Relaxed surfaces of LaRu2SiC (Cmcm)

Miller indices refer to the conventional cell with roughly a = 4.0 Å, b = 11.2 Å, c = 7.2 Å. A slab's termination, or an adsorbate's site, needn't be the most stable one. Unless it was free, the lattice is the bulk crystal's, which may come from another functional.

A (010) slab with La4Ru4Si2 beyond the crystal's formula (C2La6Ru8Si4), relaxed in r2SCAN:
20
Lattice="4.01 0 0 0 7.1948 0 0 0 27.9453" pbc="T T F"
La 0.999 2.651 8.235
La 3.857 6.061 9.109
Ru 2.013 0.404 10.309
Ru 2.05 3.192 10.258
Si 0.008 1.739 10.922
Si 1.993 5.379 11.461
Ru 0.011 3.999 12.129
Ru 0.014 6.751 12.164
La 2.008 1.8 13.367
C 0 0 13.973
C 0 3.597 13.973
La 2.002 5.395 14.578
Ru 3.996 0.444 15.781
Ru 3.999 3.196 15.817
Si 2.017 1.816 16.485
Si 4.002 5.456 17.023
Ru 1.997 6.791 17.637
Ru 1.96 4.003 17.687
La 0.153 1.134 18.837
La 3.011 4.544 19.71

A (010) slab with La8Ru6Si4 beyond the crystal's formula (C4La12Ru14Si8), relaxed in r2SCAN:
38
Lattice="7.1948 0 0 0 8.02 0 0 0 27.9453" pbc="T T F"
La 1.152 6.015 8.068
La 4.709 4.067 9.081
La 4.709 7.963 9.081
La 0.553 2.005 9.354
Ru 3.338 6.015 10.228
Ru 0.439 6.015 10.313
Ru 3.122 2.005 10.475
Si 1.921 4.102 10.914
Si 1.921 7.928 10.914
Si 5.398 2.005 11.508
Si 5.501 6.015 11.477
Ru 6.821 0.044 12.111
Ru 6.821 3.966 12.111
Ru 4.062 4.044 12.177
Ru 4.062 7.986 12.177
La 1.789 2.005 13.333
La 1.784 6.015 13.374
C 0 0 13.973
C 3.597 0 13.973
C 0 4.01 13.973
C 3.597 4.01 13.973
La 5.41 2.005 14.572
La 5.406 6.015 14.613
Ru 3.133 0.034 15.769
Ru 3.133 3.976 15.769
Ru 0.373 4.054 15.834
Ru 0.373 7.976 15.834
Si 1.797 6.015 16.438
Si 1.694 2.005 16.468
Si 5.273 0.092 17.031
Si 5.273 3.918 17.031
Ru 4.073 6.015 17.47
Ru 6.756 2.005 17.632
Ru 3.857 2.005 17.717
La 6.642 6.015 18.592
La 2.486 0.057 18.864
La 2.486 3.953 18.864
La 6.042 2.005 19.877

A (010) slab with La8Ru6Si2 beyond the crystal's formula (C8La16Ru22Si10), relaxed in r2SCAN:
56
Lattice="4.01 0 0 0 14.3895 0 0 0 33.5103" pbc="T T F"
La 0.732 8.091 8.159
La 0.127 11.841 9.063
La 0.119 4.731 9.161
Ru 2.055 7.648 10.121
Ru 2.017 10.372 10.22
La 3.405 1.1 10.312
Ru 1.858 3.297 10.608
Si 0.027 8.998 10.916
Si 2.067 5.608 11.441
Si 2.069 12.473 11.48
Ru 0.067 6.795 12.103
Ru 0.058 13.882 12.139
Ru 3.966 4.055 12.181
Ru 0.051 11.159 12.157
La 2.027 8.997 13.341
La 1.962 1.807 13.436
C 4.002 0.037 14.014
C 3.995 3.576 13.989
C 0.022 7.207 13.956
C 0.017 10.783 13.995
La 1.998 5.401 14.535
La 2.014 12.585 14.558
Ru 4.004 0.412 15.822
Ru 4.009 3.17 15.825
Ru 0.012 7.61 15.781
Ru 0.001 10.357 15.812
Si 2.004 1.794 16.519
Si 2.009 9.002 16.482
Si 0.001 5.401 16.991
Si 4.006 12.583 17.029
Ru 2.006 4.025 17.686
Ru 2.011 6.782 17.689
Ru 2.004 11.227 17.698
Ru 1.993 13.974 17.73
La 0.007 1.793 18.976
La 4.001 8.999 18.953
C 2.02 3.619 19.522
C 2.013 7.158 19.496
C 1.988 10.801 19.515
C 1.983 14.377 19.554
La 0.043 5.388 20.074
La 3.988 12.588 20.169
Ru 2.049 3.14 21.33
Ru 1.938 0.4 21.408
Ru 1.947 7.702 21.371
Ru 1.954 10.425 21.353
Si 3.946 9.112 22.031
Si 3.948 1.587 22.069
Si 1.978 12.587 22.595
Ru 0.147 3.898 22.903
La 2.61 6.095 23.198
Ru 3.998 11.212 23.29
Ru 3.96 13.937 23.389
La 1.886 2.463 24.35
La 1.878 9.744 24.448
La 1.273 13.494 25.352

A (010) slab with La6Ru4Si2 beyond the crystal's formula (C6La12Ru16Si8), relaxed in r2SCAN:
42
Lattice="4.01 0 0 0 14.3895 0 0 0 27.9453" pbc="T T F"
La 3.917 2.165 7.903
La 1.909 9.319 8.273
C 1.912 3.643 8.47
La 3.912 5.685 9.015
La 3.914 12.917 9.203
Ru 1.909 0.428 10.268
Ru 1.91 3.176 10.265
Ru 1.91 7.56 10.327
Ru 1.909 10.455 10.441
Si 3.914 8.977 10.789
Si 3.915 1.762 10.884
Si 1.91 5.341 11.45
Si 1.909 12.714 11.524
Ru 3.915 3.99 12.12
Ru 3.915 6.767 12.094
Ru 3.914 11.233 12.137
Ru 3.914 13.98 12.206
La 1.909 8.996 13.33
La 1.909 1.792 13.385
C 3.915 7.185 13.914
C 3.914 0.01 14.03
C 3.915 3.598 13.974
C 3.914 10.792 13.973
La 1.91 5.403 14.561
La 1.909 12.589 14.615
Ru 3.915 7.605 15.739
Ru 3.915 3.204 15.827
Ru 3.912 10.351 15.808
Ru 3.914 0.428 15.851
Si 1.909 8.87 16.421
Si 1.91 1.853 16.495
Si 3.915 5.435 17.061
Si 3.914 12.607 17.157
Ru 1.908 11.129 17.504
Ru 1.909 14.024 17.619
Ru 1.911 4.019 17.679
Ru 1.909 6.766 17.678
La 3.914 8.667 18.742
La 3.912 1.51 18.931
C 1.913 3.552 19.473
La 1.911 12.266 19.673
La 3.919 5.03 20.041

A (010) slab with C2La2 beyond the crystal's formula (C6La6Ru8Si4), relaxed in r2SCAN:
24
Lattice="4.01 0 0 0 7.1948 0 0 0 27.9453" pbc="T T F"
La 0 1.799 7.919
C 2.005 0.096 8.484
C 2.005 3.501 8.484
La 0 5.396 8.895
Ru 2.005 0.437 10.277
Ru 2.005 3.16 10.277
Si 0 1.799 10.964
Si 2.005 5.396 11.443
Ru 0 4.013 12.138
Ru 0 6.779 12.138
La 2.005 1.799 13.393
C 0 0 13.973
C 0 3.597 13.973
La 2.005 5.396 14.552
Ru 0 0.416 15.807
Ru 0 3.181 15.807
Si 2.005 1.799 16.502
Si 0 5.396 16.981
Ru 2.005 4.035 17.668
Ru 2.005 6.757 17.668
La 0 1.799 19.05
C 2.005 3.694 19.461
C 2.005 7.099 19.461
La 0 5.396 20.026

A (010) slab with C2La4 beyond the crystal's formula (C10La12Ru16Si8), relaxed in r2SCAN:
46
Lattice="4.01 0 0 0 14.3895 0 0 0 27.9453" pbc="T T F"
La 0 2.095 7.894
La 0 9.199 7.968
C 2.005 3.573 8.433
C 2.005 7.432 8.464
C 2.005 10.888 8.595
La 0 5.562 8.885
La 0 12.865 9.045
Ru 2.005 0.457 10.281
Ru 2.005 3.22 10.259
Ru 2.005 7.699 10.278
Ru 2.005 10.428 10.345
Si 0 1.782 10.88
Si 0 9.003 10.982
Si 2.005 5.441 11.438
Si 2.005 12.677 11.459
Ru 0 4.013 12.129
Ru 0 6.778 12.128
Ru 0 11.212 12.141
Ru 0 13.985 12.168
La 2.005 1.804 13.363
La 2.005 8.989 13.404
C 0 0.01 13.989
C 0 3.597 13.973
C 0 7.184 13.957
C 0 10.792 13.973
La 2.005 12.595 14.541
La 2.005 5.391 14.583
Ru 0 0.417 15.817
Ru 0 3.181 15.817
Ru 0 7.599 15.778
Ru 0 10.372 15.805
Si 2.005 1.754 16.508
Si 2.005 8.907 16.487
Si 0 12.581 16.963
Si 0 5.413 17.065
Ru 2.005 11.156 17.601
Ru 2.005 3.975 17.686
Ru 2.005 6.738 17.665
Ru 2.005 13.886 17.667
La 0 8.72 18.9
La 0 1.633 19.06
C 2.005 10.696 19.35
C 2.005 3.621 19.512
C 2.005 14.152 19.482
La 0 12.386 19.978
La 0 5.1 20.051

A (010) slab with La2 beyond the crystal's formula (C4La6Ru8Si4), relaxed in r2SCAN:
22
Lattice="4.01 0 0 0 7.1948 0 0 0 27.9453" pbc="T T F"
La 0 2.356 7.936
C 2.005 3.792 8.559
La 0 5.855 9.04
Ru 2.005 0.495 10.282
Ru 2.005 3.271 10.327
Si 0 1.786 10.88
Si 2.005 5.507 11.471
Ru 0 4.011 12.126
Ru 0 6.786 12.158
La 2.005 1.797 13.369
C 0 0 13.973
C 0 3.597 13.973
La 2.005 5.398 14.576
Ru 0 0.409 15.787
Ru 0 3.184 15.819
Si 2.005 1.688 16.474
Si 0 5.409 17.065
Ru 2.005 3.924 17.618
Ru 2.005 6.7 17.664
La 0 1.339 18.905
C 2.005 3.402 19.387
La 0 4.839 20.01

A (010) slab with La6Ru4 beyond the crystal's formula (C6La12Ru16Si6), relaxed in r2SCAN:
40
Lattice="4.01 0 0 0 14.3895 0 0 0 27.9453" pbc="T T F"
La 0 2.065 7.797
C 2.005 3.577 8.324
La 0 5.364 8.97
La 0 13.01 9.216
La 0 9.124 9.628
Ru 2.005 3.105 10.18
Ru 2.005 0.424 10.271
Ru 2.005 7.475 10.621
Ru 2.005 10.509 10.692
Si 0 1.759 10.859
Si 2.005 5.128 11.442
Si 2.005 12.837 11.589
Ru 0 6.668 12.042
Ru 0 3.947 12.117
Ru 0 11.305 12.16
Ru 0 14.018 12.268
La 2.005 8.987 13.286
La 2.005 1.798 13.383
C 0 7.146 13.836
C 0 3.597 13.973
C 0 10.792 13.973
C 0 0.049 14.109
La 2.005 5.397 14.563
La 2.005 12.597 14.66
Ru 0 7.566 15.677
Ru 0 3.248 15.828
Ru 0 10.28 15.785
Ru 0 0.527 15.904
Si 2.005 8.747 16.357
Si 2.005 2.067 16.503
Si 0 5.436 17.086
Ru 2.005 11.075 17.254
Ru 2.005 14.109 17.324
Ru 2.005 6.771 17.675
Ru 2.005 4.09 17.765
La 0 12.46 18.318
La 0 8.574 18.729
La 0 1.831 18.976
C 2.005 3.618 19.621
La 0 5.13 20.149
